Relaxed structures: HfSe2 on HfS2

In the stack, the two sheets are strained by up to about 3% to share a cell.

The stack (Hf14S14Se14), relaxed in r2SCAN+rVV10:
42
Lattice="9.7658 0 0 -4.8829 8.4574 0 0 0 23.3527" pbc="T T F"
S 4.187 0.806 7.029
S 0.696 2.015 7.029
S 6.975 3.223 7.029
S 3.487 4.429 7.029
S 0.001 5.638 7.031
S -3.487 6.847 7.029
S 2.79 8.054 7.029
Hf 0 0 8.437
Hf 6.278 1.208 8.437
Hf 2.79 2.417 8.437
Hf -0.697 3.625 8.438
Hf 5.58 4.833 8.437
Hf 2.092 6.041 8.438
Hf -1.395 7.249 8.438
S 2.09 0.407 9.838
S 8.368 1.608 9.846
S 4.884 2.82 9.848
S -2.089 5.238 9.847
S 4.188 6.441 9.838
S 1.394 4.027 9.851
S 0.698 7.651 9.851
Se 5.891 0.977 13.208
Se -0.385 2.185 13.212
Se 3.101 3.391 13.207
Se 6.585 4.599 13.212
Se 0.31 5.808 13.206
Se 3.795 7.02 13.22
Se -2.479 8.221 13.219
Hf 0.31 0.17 14.795
Hf 3.798 1.379 14.794
Hf 7.285 2.586 14.794
Hf 1.008 3.795 14.796
Hf 4.495 5.002 14.795
Hf -1.782 6.21 14.795
Hf 1.704 7.42 14.795
Se 7.983 0.573 16.38
Se 1.705 1.781 16.379
Se 5.193 2.989 16.38
Se -1.085 4.198 16.379
Se 2.402 5.405 16.38
Se 5.89 6.613 16.38
Se -0.388 7.822 16.379
